Relaxed surfaces of NaHoGe2Te4 (Pbam)

Miller indices refer to the conventional cell with roughly a = 8.9 Å, b = 12.4 Å, c = 4.3 Å. A slab's termination, or an adsorbate's site, needn't be the most stable one. Unless it was free, the lattice is the bulk crystal's, which may come from another functional.

A (010) slab (4 Ge, 2 Ho, 2 Na and 8 Te atoms), relaxed in r2SCAN+rVV10:
16
Lattice="4.2651 0 0 0 8.969 0 0 0 27.6574" pbc="T T F"
Te 0 4.486 7.636
Ge 2.133 2.698 7.839
Te 2.133 2.29 10.594
Ho 0 4.459 10.644
Te 2.133 6.619 10.784
Na 0 8.929 10.798
Ge 2.133 6.363 13.539
Te 0 4.518 13.721
Te 0 0.034 13.937
Ge 2.133 1.879 14.119
Te 2.133 2.134 16.874
Na 0 4.445 16.859
Ho 0 8.943 17.013
Te 2.133 6.775 17.063
Ge 2.133 7.182 19.818
Te 0 0.001 20.021

A (100) slab (8 Ge, 4 Ho, 4 Na and 16 Te atoms), relaxed in r2SCAN+rVV10:
32
Lattice="4.2651 0 0 0 12.4522 0 0 0 33.1071" pbc="T T F"
Te 2.133 6.093 7.598
Ge 2.133 3.454 7.963
Ho 0 6.203 9.725
Te 0 3.124 9.801
Te 0 9.256 9.856
Na 0 12.38 9.985
Ge 2.133 9.043 11.684
Te 2.133 6.286 11.926
Te 2.133 0.104 12.19
Ge 2.133 2.883 12.448
Na 0 6.249 14.244
Te 0 3.064 14.28
Ho 0 0.013 14.355
Te 0 9.433 14.357
Ge 2.133 9.636 16.189
Te 2.133 12.395 16.494
Te 2.133 6.169 16.613
Ge 2.133 3.41 16.918
Te 0 3.207 18.75
Ho 0 6.239 18.752
Te 0 9.29 18.827
Na 0 0.023 18.863
Ge 2.133 9.109 20.659
Te 2.133 6.33 20.917
Te 2.133 0.06 21.181
Ge 2.133 2.816 21.423
Na 0 6.154 23.122
Te 0 3.03 23.251
Te 0 9.35 23.307
Ho 0 12.429 23.382
Ge 2.133 9.68 25.144
Te 2.133 12.319 25.509

A (110) slab (16 Ge, 8 Ho, 8 Na and 32 Te atoms), relaxed in r2SCAN+rVV10:
64
Lattice="8.5302 0 0 0 15.346 0 0 0 29.8954" pbc="T T F"
Na 0 5.171 8.028
Na 0 12.963 8.007
Ge 2.17 9.093 8.217
Ge 6.36 9.093 8.217
Te 2.177 6.682 9.477
Te 6.353 6.682 9.477
Te 0 10.323 9.541
Te 4.265 10.369 9.541
Te 0 2.645 9.592
Te 4.265 2.735 9.569
Te 2.181 14.214 9.608
Te 6.349 14.214 9.608
Ge 2.166 3.578 11.18
Ge 6.364 3.578 11.18
Ho 0 0.162 11.296
Ho 4.265 0.265 11.289
Ho 0 7.826 11.313
Ho 4.265 7.882 11.321
Ge 2.149 12.175 11.453
Ge 6.382 12.175 11.453
Te 2.122 1.505 13.028
Te 6.408 1.505 13.028
Te 0 5.424 13.137
Te 4.265 5.426 13.121
Te 2.121 9.059 13.093
Te 6.409 9.059 13.093
Te 0 13.031 13.071
Te 4.265 13.072 13.06
Ge 2.132 6.656 14.5
Ge 6.399 6.656 14.5
Na 4.265 2.809 14.94
Na 4.265 10.494 14.928
Na 0 2.813 14.955
Na 0 10.474 14.967
Ge 2.134 14.311 15.395
Ge 6.397 14.311 15.395
Te 0 0.196 16.774
Te 4.265 0.197 16.759
Te 0 7.895 16.835
Te 4.265 7.936 16.824
Te 2.144 11.909 16.802
Te 6.386 11.909 16.802
Te 2.143 4.117 16.868
Te 6.387 4.117 16.868
Ge 2.117 8.793 18.442
Ge 6.414 8.793 18.442
Ho 0 5.357 18.606
Ho 4.265 5.459 18.599
Ho 0 13.086 18.574
Ho 4.265 13.142 18.582
Ge 2.099 2.043 18.715
Ge 6.431 2.043 18.715
Te 0 2.886 20.326
Te 4.265 2.977 20.303
Te 2.084 6.753 20.288
Te 6.446 6.753 20.288
Te 0 10.599 20.354
Te 4.265 10.645 20.354
Te 2.088 14.286 20.418
Te 6.442 14.286 20.418
Ge 2.095 11.875 21.678
Ge 6.435 11.875 21.678
Na 4.265 0.451 21.867
Na 4.265 8.004 21.889

A (201) slab (16 Ge, 8 Ho, 8 Na and 32 Te atoms), relaxed in r2SCAN+rVV10 with the first 32 atoms held:
64
Lattice="12.3777 0 0 0 12.4522 0 0 0 25.1038" pbc="T T F"
Ge 3.146 2.842 10.761
Ge 9.335 3.384 10.761
Te 3.343 0.074 10.948
Te 9.532 6.152 10.948
Ho 0.31 0 11.007
Na 6.499 0 11.007
Te 0.346 3.046 11.041
Te 6.535 3.18 11.041
Na 0.31 6.226 11.007
Ho 6.499 6.226 11.007
Te 6.463 9.272 10.972
Te 0.274 9.407 10.972
Te 3.467 6.3 11.066
Te 9.655 12.378 11.066
Ge 3.663 9.068 11.253
Ge 9.852 9.61 11.253
Ge 0.207 2.842 13.851
Ge 6.395 3.384 13.851
Te 0.403 0.074 14.038
Te 6.592 6.152 14.038
Na 3.56 0 14.097
Ho 9.749 0 14.097
Te 9.785 3.046 14.132
Te 3.596 3.18 14.132
Ho 3.56 6.226 14.097
Na 9.749 6.226 14.097
Te 3.524 9.272 14.063
Te 9.712 9.407 14.063
Te 0.527 6.3 14.156
Te 6.716 12.378 14.156
Ge 0.724 9.068 14.343
Ge 6.913 9.61 14.343
Te 6.329 0.147 7.754
Te 0.141 6.079 7.754
Na 3.308 6.283 7.854
Te 6.54 6.279 7.933
Te 0.351 12.399 7.933
Na 9.497 12.396 7.854
Te 3.384 3.015 7.999
Te 9.573 3.211 7.999
Ho 9.56 6.275 8.068
Te 9.47 9.255 8.139
Te 3.281 9.424 8.139
Ho 3.371 12.404 8.068
Ge 6.13 2.788 8.195
Ge 12.319 3.438 8.195
Ge 6.745 9.038 8.237
Ge 0.556 9.64 8.237
Ge 9.503 2.812 16.867
Ge 3.314 3.414 16.867
Ge 10.117 9.014 16.908
Ge 3.929 9.664 16.908
Ho 6.688 0.049 17.036
Te 6.778 3.029 16.965
Te 0.589 3.198 16.965
Ho 0.499 6.177 17.036
Te 0.486 9.241 17.104
Te 6.675 9.437 17.104
Na 0.562 0.056 17.25
Te 9.708 0.053 17.171
Te 3.519 6.173 17.171
Na 6.75 6.17 17.25
Te 9.918 6.374 17.35
Te 3.729 12.305 17.35

A (010) slab (8 Ge, 4 Ho, 4 Na and 16 Te atoms), relaxed in r2SCAN+rVV10 with the first 20 atoms held:
32
Lattice="4.2651 0 0 0 8.969 0 0 0 40.1096" pbc="T T F"
Ge 2.133 6.37 13.557
Te 0 4.534 13.761
Te 0 0.05 13.896
Ge 2.133 1.885 14.1
Ho 0 0 16.942
Te 2.133 2.157 16.868
Na 0 4.484 16.942
Te 2.133 6.812 17.016
Ge 2.133 7.084 19.784
Te 0 8.919 19.987
Te 0 4.435 20.122
Ge 2.133 2.599 20.326
Te 2.133 2.328 23.094
Na 0 0 23.168
Ho 0 4.484 23.168
Te 2.133 6.641 23.242
Ge 2.133 6.37 26.01
Te 0 4.534 26.214
Te 0 0.05 26.348
Ge 2.133 1.885 26.552
Te 0 4.493 7.661
Ge 2.133 2.708 7.854
Te 2.133 2.282 10.606
Ho 0 4.451 10.678
Na 0 8.915 10.737
Te 2.133 6.608 10.793
Te 2.133 2.123 29.316
Na 0 4.431 29.373
Ho 0 8.935 29.432
Te 2.133 6.766 29.504
Ge 2.133 7.192 32.256
Te 0 0.009 32.448
